Relaxed structures from a DFT study of an adlayer of EtCp on Al/Co-terminated CoAl(110)

They can include metastable forms and reference structures, such as a clean host or a free molecule. Learned potentials proposed many of the starting structures, and made any amorphous part.

A slab (Al56C35Co56H45), relaxed in rev-vdW-DF2 with the first 56 atoms held:
192
Lattice="13.9062 0 0 -4.6354 11.472 0 0 0 27.5" pbc="T T F"
Al 0 0 6
Al 6.953 0 6
Co 4.635 0.819 6
Co 11.589 0.819 6
Al 2.318 1.639 6
Al 9.271 1.639 6
Co 0 2.458 6
Co 6.953 2.458 6
Al 4.635 3.278 6
Al 11.589 3.278 6
Co 2.318 4.097 6
Co 9.271 4.097 6
Al 0 4.917 6
Al 6.953 4.917 6
Co -2.318 5.736 6
Co 4.635 5.736 6
Al 2.318 6.555 6
Al 9.271 6.555 6
Co 0 7.375 6
Co 6.953 7.375 6
Al -2.318 8.194 6
Al 4.635 8.194 6
Co 2.318 9.014 6
Co 9.271 9.014 6
Al 0 9.833 6
Al 6.953 9.833 6
Co -2.318 10.653 6
Co 4.635 10.653 6
Al 3.477 0 8.007
Al 10.43 0 8.007
Co 1.159 0.819 8.007
Co 8.112 0.819 8.007
Al 5.794 1.639 8.007
Al 12.747 1.639 8.007
Co 3.477 2.458 8.007
Co 10.43 2.458 8.007
Al 1.159 3.278 8.007
Al 8.112 3.278 8.007
Co -1.159 4.097 8.007
Co 5.794 4.097 8.007
Al 3.477 4.917 8.007
Al 10.43 4.917 8.007
Co 1.159 5.736 8.007
Co 8.112 5.736 8.007
Al -1.159 6.555 8.007
Al 5.794 6.555 8.007
Co 3.477 7.375 8.007
Co 10.43 7.375 8.007
Al 1.159 8.194 8.007
Al 8.112 8.194 8.007
Co -1.159 9.014 8.007
Co 5.794 9.014 8.007
Al -3.477 9.833 8.007
Al 3.477 9.833 8.007
Co 1.159 10.653 8.007
Co 8.112 10.653 8.007
Al 13.902 0.004 10.036
Co 4.633 0.818 9.997
Co 11.592 0.822 9.967
Al 2.32 1.639 10.018
Al 9.28 1.636 10.011
Co 0.009 2.443 9.979
Co 6.953 2.471 9.991
Al 4.643 3.275 10.044
Al 11.593 3.274 9.971
Co 2.325 4.1 9.992
Co 9.26 4.112 9.972
Al 0.005 4.918 10.008
Al 6.952 4.923 10.034
Co 4.64 5.736 10.007
Co 11.58 5.747 9.982
Al 2.32 6.557 10.022
Co -0.003 7.374 9.992
Co 6.958 7.359 9.991
Al 4.627 8.188 10.046
Co 2.325 9.03 10.033
Co 9.286 9.001 10.034
Al -0.003 9.826 10.025
Al 6.952 9.833 9.971
Co -2.336 10.635 10.033
Co 4.615 10.663 10.036
Al 6.965 0.007 10.052
Al 9.264 6.551 10.051
Al -2.33 8.185 10.052
Co 10.49 2.49 11.904
Co -1.189 4.054 11.886
Co 5.883 9.041 11.91
Co 8.026 10.633 11.909
Co 1.175 0.908 12.035
Al 5.779 1.672 11.991
Al 1.113 3.327 11.999
Al 8.189 3.252 11.973
Al 3.538 4.834 11.988
Al 10.441 4.896 12.018
Co 1.182 5.774 12.034
Al -1.118 6.499 12.015
Al 1.136 8.24 11.998
Co 1.174 10.691 12.04
Al -1.154 11.409 11.971
Al 10.43 0.04 12.062
Co 8.117 0.88 12.076
Al 12.749 1.622 12.091
Co 3.425 2.432 12.055
Co 5.856 4.127 12.078
Co 8.066 5.712 12.084
Al 5.765 6.619 12.053
Co 3.38 7.294 12.079
Co 10.442 7.319 12.075
Al 8.122 8.17 12.073
Co -1.18 8.956 12.05
Al 3.554 9.735 12.119
Al -3.569 9.896 12.137
C 2.455 0.987 13.741
C 2.691 5.948 13.668
C 7.421 4.421 13.791
C 5.948 0.146 13.892
C 7.129 1.073 13.905
C -1.378 7.921 13.862
H 3.317 5.074 13.967
C -2.623 7.091 13.971
C 10.195 8.046 14.013
C -1.722 9.311 13.998
C 1.836 10.274 13.964
H 2.957 0.074 14.091
C 8.336 0.286 14.063
C 1.038 1.129 14.114
C 3.134 2.247 14.126
H 8.111 3.615 14.107
C 1.287 5.781 14.139
C 7.839 5.785 14.141
C -3.197 9.43 14.133
C 3.313 10.335 14.095
C 5.998 4.288 14.155
H 0.841 4.801 14.261
C 3.158 7.212 14.282
H -0.455 7.553 14.311
H 0.416 0.282 14.389
H 5.041 0.418 14.441
H 7.046 2.028 14.428
H 4.211 7.443 14.409
H 1.266 9.47 14.431
H 4.158 2.207 14.507
H 5.596 3.343 14.52
H 8.85 5.959 14.503
H 9.243 7.813 14.488
H -1.606 5.299 14.57
H -1.039 9.963 14.553
H 9.759 1.79 14.688
H -1.04 3.164 14.744
H 10.566 5.128 14.652
H 10.364 0.137 14.789
C 11.382 5.848 14.846
H 7.051 8.518 14.781
H 3.848 9.662 14.765
C 0.929 2.363 14.88
C 2.159 2.982 14.91
C 5.673 5.5 14.883
C 6.716 6.397 14.86
H -3.614 10.06 14.926
C 9.464 0.759 14.959
C 1.123 6.707 15.223
C 2.226 7.54 15.338
H 4.731 5.666 15.403
C -0.331 2.831 15.534
H 2.381 3.885 15.477
C 6.719 7.75 15.509
H 12.566 0.904 15.76
H 5.682 8.021 15.77
H 0.316 6.641 15.951
H -0.112 3.717 16.155
C -2.496 6.194 16.34
H 2.223 9.47 16.341
C 9.069 0.684 16.442
C 12.88 1.758 16.38
C 2.507 8.42 16.53
H 8.198 1.325 16.649
H -1.754 6.977 16.556
H 8.635 7.632 16.573
H 10.433 6.565 16.681
H 3.6 8.442 16.697
H 4.17 11.128 16.733
C 7.576 7.839 16.781
H 11.979 2.169 16.859
H 11.663 5.306 16.941
H 9.897 1.015 17.086
H -0.357 1.38 17.168
H 7.515 8.848 17.217
H 7.233 7.114 17.534
H 0.719 8.025 17.727
C 1.814 7.958 17.814
H 2.069 6.916 18.056
H 2.114 8.592 18.661

A slab (Al56C35Co56H45), relaxed in rev-vdW-DF2 with the first 56 atoms held:
192
Lattice="13.9062 0 0 -4.6354 11.472 0 0 0 27.5" pbc="T T F"
Al 0 0 6
Al 6.953 0 6
Co 4.635 0.819 6
Co 11.589 0.819 6
Al 2.318 1.639 6
Al 9.271 1.639 6
Co 0 2.458 6
Co 6.953 2.458 6
Al 4.635 3.278 6
Al 11.589 3.278 6
Co 2.318 4.097 6
Co 9.271 4.097 6
Al 0 4.917 6
Al 6.953 4.917 6
Co -2.318 5.736 6
Co 4.635 5.736 6
Al 2.318 6.555 6
Al 9.271 6.555 6
Co 0 7.375 6
Co 6.953 7.375 6
Al -2.318 8.194 6
Al 4.635 8.194 6
Co 2.318 9.014 6
Co 9.271 9.014 6
Al 0 9.833 6
Al 6.953 9.833 6
Co -2.318 10.653 6
Co 4.635 10.653 6
Al 3.477 0 8.007
Al 10.43 0 8.007
Co 1.159 0.819 8.007
Co 8.112 0.819 8.007
Al 5.794 1.639 8.007
Al 12.747 1.639 8.007
Co 3.477 2.458 8.007
Co 10.43 2.458 8.007
Al 1.159 3.278 8.007
Al 8.112 3.278 8.007
Co -1.159 4.097 8.007
Co 5.794 4.097 8.007
Al 3.477 4.917 8.007
Al 10.43 4.917 8.007
Co 1.159 5.736 8.007
Co 8.112 5.736 8.007
Al -1.159 6.555 8.007
Al 5.794 6.555 8.007
Co 3.477 7.375 8.007
Co 10.43 7.375 8.007
Al 1.159 8.194 8.007
Al 8.112 8.194 8.007
Co -1.159 9.014 8.007
Co 5.794 9.014 8.007
Al -3.477 9.833 8.007
Al 3.477 9.833 8.007
Co 1.159 10.653 8.007
Co 8.112 10.653 8.007
Al 13.902 0.003 10.036
Co 4.633 0.818 9.997
Co 11.593 0.822 9.967
Al 2.32 1.639 10.018
Al 9.28 1.636 10.011
Co 0.009 2.443 9.979
Co 6.953 2.471 9.991
Al 4.643 3.275 10.044
Al 11.593 3.273 9.971
Co 2.325 4.1 9.992
Co 9.26 4.112 9.972
Al 0.006 4.917 10.008
Al 6.952 4.923 10.034
Co 4.64 5.736 10.007
Co 11.58 5.747 9.982
Al 2.32 6.557 10.022
Co -0.003 7.374 9.992
Co 6.958 7.359 9.991
Al 4.627 8.188 10.046
Co 2.325 9.03 10.033
Co 9.286 9.001 10.034
Al -0.003 9.826 10.025
Al 6.952 9.833 9.971
Co -2.336 10.635 10.033
Co 4.616 10.663 10.036
Al 6.965 0.007 10.052
Al 9.264 6.55 10.051
Al -2.329 8.185 10.052
Co 10.49 2.49 11.904
Co -1.189 4.054 11.886
Co 5.883 9.041 11.91
Co 8.026 10.633 11.909
Co 1.174 0.908 12.034
Al 5.779 1.672 11.991
Al 1.113 3.327 11.999
Al 8.189 3.252 11.972
Al 3.538 4.834 11.988
Al 10.442 4.895 12.018
Co 1.182 5.774 12.034
Al -1.118 6.498 12.015
Al 1.136 8.24 11.999
Co 1.175 10.69 12.04
Al -1.154 11.409 11.972
Al 10.43 0.039 12.061
Co 8.117 0.88 12.076
Al 12.748 1.621 12.091
Co 3.425 2.431 12.055
Co 5.856 4.127 12.078
Co 8.066 5.712 12.084
Al 5.765 6.619 12.053
Co 3.38 7.294 12.079
Co 10.442 7.319 12.075
Al 8.122 8.17 12.073
Co -1.18 8.955 12.05
Al 3.555 9.735 12.119
Al -3.569 9.896 12.137
C 2.455 0.987 13.741
C 2.691 5.947 13.667
C 7.421 4.421 13.79
C 5.949 0.146 13.892
C 7.129 1.072 13.905
C -1.378 7.921 13.862
H 3.317 5.073 13.967
C -2.623 7.09 13.971
C 10.195 8.046 14.013
C -1.722 9.311 13.998
C 1.837 10.273 13.964
H 2.957 0.075 14.091
C 8.337 0.286 14.063
C 1.038 1.129 14.113
C 3.134 2.248 14.126
H 8.112 3.615 14.107
C 1.287 5.781 14.138
C 7.84 5.785 14.141
C -3.197 9.429 14.133
C 3.314 10.335 14.095
C 5.999 4.288 14.155
H 0.84 4.801 14.262
C 3.159 7.211 14.281
H -0.455 7.553 14.312
H 0.416 0.281 14.388
H 5.042 0.418 14.442
H 7.047 2.027 14.428
H 4.213 7.441 14.408
H 1.267 9.47 14.433
H 4.158 2.207 14.507
H 5.596 3.343 14.521
H 8.85 5.959 14.503
H 9.243 7.813 14.488
H -1.606 5.299 14.57
H -1.039 9.962 14.553
H 9.76 1.789 14.687
H -1.038 3.167 14.738
H 10.566 5.128 14.653
H 10.364 0.136 14.79
C 11.382 5.847 14.846
H 7.055 8.517 14.781
H 3.849 9.661 14.764
C 0.929 2.363 14.88
C 2.158 2.982 14.91
C 5.673 5.5 14.882
C 6.717 6.397 14.86
H -3.614 10.059 14.927
C 9.465 0.759 14.959
C 1.125 6.708 15.223
C 2.228 7.539 15.338
H 4.732 5.666 15.403
C -0.333 2.831 15.531
H 2.38 3.885 15.477
C 6.721 7.749 15.509
H 12.56 0.905 15.749
H 5.683 8.023 15.766
H 0.318 6.642 15.951
H -0.114 3.715 16.155
C -2.496 6.194 16.34
H 2.244 9.47 16.338
C 9.069 0.685 16.442
C 12.872 1.758 16.372
C 2.512 8.417 16.53
H 8.198 1.327 16.648
H -1.753 6.978 16.555
H 8.633 7.627 16.577
H 10.434 6.566 16.681
H 3.604 8.424 16.706
H 4.169 11.129 16.733
H 11.969 2.17 16.846
C 7.574 7.837 16.782
H 11.664 5.307 16.942
H 9.896 1.016 17.086
H -0.371 1.378 17.163
H 7.515 8.846 17.218
H 7.228 7.114 17.535
H 0.708 8.058 17.714
C 1.801 7.968 17.81
H 2.032 6.921 18.053
H 2.108 8.596 18.659

A slab (Al56C35Co56H45), relaxed in rev-vdW-DF2 with the first 56 atoms held:
192
Lattice="13.9062 0 0 -4.6354 11.472 0 0 0 27.5" pbc="T T F"
Al 0 0 6
Al 6.953 0 6
Co 4.635 0.819 6
Co 11.589 0.819 6
Al 2.318 1.639 6
Al 9.271 1.639 6
Co 0 2.458 6
Co 6.953 2.458 6
Al 4.635 3.278 6
Al 11.589 3.278 6
Co 2.318 4.097 6
Co 9.271 4.097 6
Al 0 4.917 6
Al 6.953 4.917 6
Co -2.318 5.736 6
Co 4.635 5.736 6
Al 2.318 6.555 6
Al 9.271 6.555 6
Co 0 7.375 6
Co 6.953 7.375 6
Al -2.318 8.194 6
Al 4.635 8.194 6
Co 2.318 9.014 6
Co 9.271 9.014 6
Al 0 9.833 6
Al 6.953 9.833 6
Co -2.318 10.653 6
Co 4.635 10.653 6
Al 3.477 0 8.007
Al 10.43 0 8.007
Co 1.159 0.819 8.007
Co 8.112 0.819 8.007
Al 5.794 1.639 8.007
Al 12.747 1.639 8.007
Co 3.477 2.458 8.007
Co 10.43 2.458 8.007
Al 1.159 3.278 8.007
Al 8.112 3.278 8.007
Co -1.159 4.097 8.007
Co 5.794 4.097 8.007
Al 3.477 4.917 8.007
Al 10.43 4.917 8.007
Co 1.159 5.736 8.007
Co 8.112 5.736 8.007
Al -1.159 6.555 8.007
Al 5.794 6.555 8.007
Co 3.477 7.375 8.007
Co 10.43 7.375 8.007
Al 1.159 8.194 8.007
Al 8.112 8.194 8.007
Co -1.159 9.014 8.007
Co 5.794 9.014 8.007
Al -3.477 9.833 8.007
Al 3.477 9.833 8.007
Co 1.159 10.653 8.007
Co 8.112 10.653 8.007
Al 13.902 0.004 10.033
Co 4.632 0.819 10.004
Co 11.593 0.823 9.967
Al 2.323 1.642 10.02
Al 9.28 1.637 10.01
Co 0.007 2.444 9.975
Co 6.95 2.47 9.993
Al 11.593 3.274 9.97
Co 2.325 4.098 9.993
Co 9.26 4.112 9.971
Al 0.002 4.916 10.004
Al 6.952 4.922 10.034
Co 4.639 5.734 10.008
Co 11.58 5.749 9.98
Al 2.321 6.556 10.022
Al 9.265 6.551 10.05
Co -0.002 7.374 9.991
Co 6.958 7.359 9.992
Al 4.627 8.186 10.046
Co 2.325 9.029 10.033
Co 9.286 9.001 10.032
Al -0.001 9.827 10.026
Al 6.952 9.832 9.971
Co -2.332 10.637 10.032
Co 4.616 10.663 10.034
Al 6.965 0.008 10.053
Al 4.639 3.27 10.052
Al -2.328 8.187 10.052
Co 10.49 2.492 11.903
Co -1.192 4.057 11.885
Co 5.881 9.038 11.911
Co 8.029 10.636 11.905
Co 1.169 0.913 12.013
Al 5.778 1.673 11.999
Al 1.1 3.324 11.993
Al 8.19 3.252 11.971
Al 3.54 4.827 11.983
Al 10.441 4.896 12.016
Co 1.171 5.76 12.025
Al -1.119 6.501 12.015
Al 1.136 8.236 11.998
Co -1.176 8.96 12.049
Co 1.184 10.692 12.046
Al -1.151 11.41 11.975
Al 10.433 0.039 12.053
Co 8.123 0.882 12.074
Al 12.749 1.629 12.105
Co 3.406 2.426 12.101
Co 5.858 4.125 12.078
Co 8.071 5.712 12.082
Al 5.765 6.618 12.057
Co 3.374 7.289 12.087
Co 10.447 7.32 12.075
Al 8.123 8.172 12.071
Al 3.553 9.734 12.113
Al -3.567 9.897 12.133
C 2.477 1.016 13.713
C 2.704 5.928 13.656
C 7.438 4.432 13.792
C 5.977 0.15 13.899
C 7.156 1.078 13.912
H 3.346 5.059 13.942
C -1.363 7.931 13.861
C -2.603 7.092 13.969
C 10.21 8.044 14.013
C -1.714 9.32 13.997
C 1.867 10.278 13.969
H 2.966 0.095 14.066
C 8.366 0.294 14.062
C 1.046 1.136 14.082
H 8.126 3.624 14.108
C 1.299 5.714 14.102
C 7.86 5.794 14.139
C -3.189 9.43 14.131
C 3.346 10.343 14.093
C 3.138 2.251 14.208
C 6.013 4.304 14.151
H 0.427 0.274 14.323
H 0.923 4.705 14.275
C 3.132 7.202 14.276
H -0.436 7.57 14.309
H 7.073 2.034 14.432
H 4.179 7.45 14.433
H 1.301 9.474 14.441
H 5.071 0.417 14.454
H 5.609 3.362 14.524
H 8.871 5.966 14.5
H 9.261 7.807 14.491
H 4.173 2.194 14.558
H -1.589 5.286 14.567
H -1.036 9.976 14.551
H 10.414 0.164 14.743
H 9.787 1.808 14.654
H 10.582 5.134 14.651
H 3.894 9.661 14.745
C 11.403 5.846 14.843
C 6.736 6.415 14.849
H 7.079 8.536 14.776
C 9.51 0.775 14.934
C 5.689 5.523 14.868
H -3.61 10.06 14.922
C 0.953 2.287 14.958
C 2.185 2.885 15.117
C 1.087 6.652 15.174
C 2.161 7.509 15.312
H 4.749 5.698 15.383
H 0.041 2.548 15.499
C 6.737 7.767 15.499
H 5.697 8.041 15.748
H 2.851 4.813 15.876
H 0.269 6.569 15.887
C 2.586 3.806 16.236
H 2.574 9.426 16.244
C -2.476 6.195 16.338
C 9.162 0.7 16.427
C 2.397 8.376 16.523
H -1.732 6.977 16.555
H 8.64 7.637 16.582
H 8.281 1.32 16.658
H 3.519 3.4 16.671
H 10.454 6.571 16.675
H 4.302 11.14 16.736
C 7.579 7.848 16.779
H 0.605 4.389 16.942
H 11.678 5.308 16.941
H 10.001 1.061 17.04
H 3.342 8.044 16.998
H 0.326 8.705 17.124
H 7.518 8.855 17.22
C 1.535 3.952 17.335
H 7.227 7.121 17.526
C 1.271 8.338 17.556
H 1.287 2.978 17.782
H 1.094 7.32 17.935
H 1.901 4.615 18.133
H 1.515 8.98 18.415

A slab (Al56C49Co56H63), relaxed in rev-vdW-DF2 with the first 56 atoms held:
224
Lattice="13.9062 0 0 -4.6354 11.472 0 0 0 27.5" pbc="T T F"
Al 0 0 6
Al 6.953 0 6
Co 4.635 0.819 6
Co 11.589 0.819 6
Al 2.318 1.639 6
Al 9.271 1.639 6
Co 0 2.458 6
Co 6.953 2.458 6
Al 4.635 3.278 6
Al 11.589 3.278 6
Co 2.318 4.097 6
Co 9.271 4.097 6
Al 0 4.917 6
Al 6.953 4.917 6
Co -2.318 5.736 6
Co 4.635 5.736 6
Al 2.318 6.555 6
Al 9.271 6.555 6
Co 0 7.375 6
Co 6.953 7.375 6
Al -2.318 8.194 6
Al 4.635 8.194 6
Co 2.318 9.014 6
Co 9.271 9.014 6
Al 0 9.833 6
Al 6.953 9.833 6
Co -2.318 10.653 6
Co 4.635 10.653 6
Al 3.477 0 8.007
Al 10.43 0 8.007
Co 1.159 0.819 8.007
Co 8.112 0.819 8.007
Al 5.794 1.639 8.007
Al 12.747 1.639 8.007
Co 3.477 2.458 8.007
Co 10.43 2.458 8.007
Al 1.159 3.278 8.007
Al 8.112 3.278 8.007
Co -1.159 4.097 8.007
Co 5.794 4.097 8.007
Al 3.477 4.917 8.007
Al 10.43 4.917 8.007
Co 1.159 5.736 8.007
Co 8.112 5.736 8.007
Al -1.159 6.555 8.007
Al 5.794 6.555 8.007
Co 3.477 7.375 8.007
Co 10.43 7.375 8.007
Al 1.159 8.194 8.007
Al 8.112 8.194 8.007
Co -1.159 9.014 8.007
Co 5.794 9.014 8.007
Al -3.477 9.833 8.007
Al 3.477 9.833 8.007
Co 1.159 10.653 8.007
Co 8.112 10.653 8.007
Co 4.637 0.821 9.985
Co 11.603 0.822 9.987
Al 2.323 1.647 10.008
Al 9.289 1.64 10.035
Co -0.005 2.458 9.986
Co 6.966 2.459 9.977
Al 4.631 3.276 10.018
Al 11.588 3.271 10.026
Co 2.315 4.104 9.996
Co 9.278 4.093 9.99
Al -0.03 4.909 10.008
Al 6.954 4.919 10.013
Co 4.646 5.742 10.042
Co 11.575 5.734 9.988
Al 2.306 6.556 10.013
Al 9.272 6.562 10.008
Co -0.004 7.394 10.03
Co 6.934 7.367 10.041
Al -2.33 8.199 10.009
Co 2.304 9.001 10.041
Co 9.267 9.028 10.005
Al 6.953 9.83 10.018
Co 4.636 10.647 9.993
Co -2.324 10.664 9.993
Al -4.622 11.468 10.037
Al 2.325 11.467 10.007
Al 4.642 8.182 10.066
Al 0.011 9.829 10.051
Al -1.099 11.423 11.947
Al 10.419 0.061 11.976
Co 8.091 0.798 12.007
Co 1.218 0.894 12.027
Al 12.819 1.562 11.985
Al 5.785 1.698 11.96
Al 8.174 3.21 11.995
Al 1.131 3.332 11.972
Co 5.844 4.098 11.983
Al 3.514 4.855 12.009
Al 10.402 4.948 12.003
Co 8.105 5.72 11.974
Co 1.083 5.758 11.95
Al -1.167 6.505 11.991
Co 3.374 7.299 12.029
Co 10.444 7.375 12.005
Al 8.133 8.142 11.974
Co -1.262 8.988 12.003
Al 3.509 9.754 11.985
Co 8.086 10.64 12.035
Co 3.419 2.448 12.057
Co 10.512 2.502 12.08
Co -1.228 4.059 12.076
Co 5.841 9.141 12.075
Al -3.486 9.867 12.064
Co 1.228 10.794 12.053
Al 1.07 8.295 12.224
Al 5.74 6.628 12.262
C 2.82 1.115 13.627
H -1.069 8.501 13.647
C 12.083 2.666 13.707
C 6.89 3.822 13.747
C 7.256 9.244 13.69
C 2.563 10.809 13.677
C 8.094 4.704 13.755
C 1.742 5.428 13.792
C 3.054 6.133 13.763
H 3.432 0.23 13.905
C 5.743 4.672 13.923
C 7.627 6.054 13.923
C 0.729 6.447 13.895
H 10.657 7.053 13.893
C 2.795 7.555 13.947
H 12.709 1.786 13.984
H 7.829 8.353 14.001
C -2.059 8.987 14
H 3.06 9.871 14.004
C 7.987 0.533 14.071
C 1.419 1.023 14.096
C 7.937 10.49 14.114
C 3.378 2.359 14.181
C 10.702 2.587 14.215
H 6.914 2.836 14.21
C -1.266 3.941 14.195
H 9.026 4.376 14.21
C 6.161 6.073 14.241
C 1.349 7.764 14.234
C 5.887 9.311 14.23
H 9.051 0.392 14.261
H 1.654 4.444 14.252
H 3.893 5.712 14.305
H -0.25 6.225 14.331
C -3.189 8.102 14.294
C 1.224 11 14.256
H 1.016 0.051 14.368
H 10.248 1.627 14.443
H 4.443 2.41 14.409
H -0.203 4.021 14.424
H 4.881 4.254 14.44
H 8.294 6.745 14.429
H 5.316 8.41 14.422
H 0.551 10.165 14.405
H 8.985 10.418 14.411
H 3.51 8.136 14.537
C 7.225 1.168 15.116
C 1.281 2.054 15.104
C -1.938 9.847 15.137
C 7.05 11.115 15.071
C 5.975 0.589 15.242
C 2.438 2.799 15.21
C 10.588 3.641 15.198
C 11.715 4.441 15.199
C 5.868 10.407 15.183
H -1.159 10.576 15.315
C 10.186 8.468 15.564
H 11.961 0.49 15.704
C 5.851 6.465 15.694
C 1.061 8.228 15.663
H 7.621 1.925 15.798
H 0.418 2.135 15.767
H -0.023 8.374 15.806
H 1.535 9.203 15.841
H 9.773 3.713 15.92
H -2.116 6.499 15.871
H 4.766 6.6 15.851
H 6.302 7.44 15.917
H 2.869 4.775 15.994
H 8.111 8.142 16.008
H 3.881 10.216 16.018
H 4.008 0.883 16.133
C -2.935 9.541 16.052
C -1.837 5.487 16.217
H 9.14 6.732 16.249
C 2.791 3.73 16.337
H -0.739 5.505 16.316
C 4.886 10.558 16.315
C 5.071 0.863 16.416
C 9.102 7.827 16.38
H 9.415 0.152 16.576
H 5.875 4.469 16.615
H 7.454 5.279 16.605
H 1.17 6.253 16.622
H 3.807 3.468 16.682
C 6.371 5.445 16.721
H 2.683 7.181 16.706
C 1.584 7.263 16.738
H 5.303 1.876 16.79
H -3.064 10.027 17.018
H 0.806 3.948 17.233
H 0.287 10.331 17.297
H 5.372 8.705 17.384
C 1.83 3.665 17.524
C 11.459 5.24 17.599
H 10.359 5.272 17.574
C 5.323 9.787 17.572
C 0.624 11.34 17.573
H 6.193 5.802 17.748
H 1.308 7.624 17.742
H 1.787 2.648 17.942
C 9.144 8.155 17.874
H 6.318 10.116 17.906
H 1.682 11.276 17.87
H 11.755 4.254 17.988
H 8.959 9.225 18.052
H 2.15 4.352 18.321
H -2.11 6.007 18.311
H 10.117 7.9 18.318
H 4.675 0.188 18.45
H 8.364 7.592 18.408
H 4.609 9.954 18.393
